Relaxed crystal structures

HfNi2ZnAl4 (I4/mmm), relaxed in r2SCAN:
{"group": "I4/mmm", "cell": {"a": 3.97, "c": 14.41}, "sites": [["Hf", "2a", 0, 0, 0], ["Ni", "4e", 0, 0, 0.2387], ["Zn", "2b", 0, 0, 0.5], ["Al", "8g", 0, 0.5, 0.146]]}

HfTaAlC (P63mc), relaxed in r2SCAN:
{"group": "P6_3mc", "cell": {"a": 3.154, "c": 14.166}, "sites": [["Hf", "2b", "1/3", "2/3", 0.0923], ["Ta", "2b", "1/3", "2/3", 0.4138], ["Al", "2b", "1/3", "2/3", 0.7578], ["C", "2a", 0, 0, -0.0005]]}
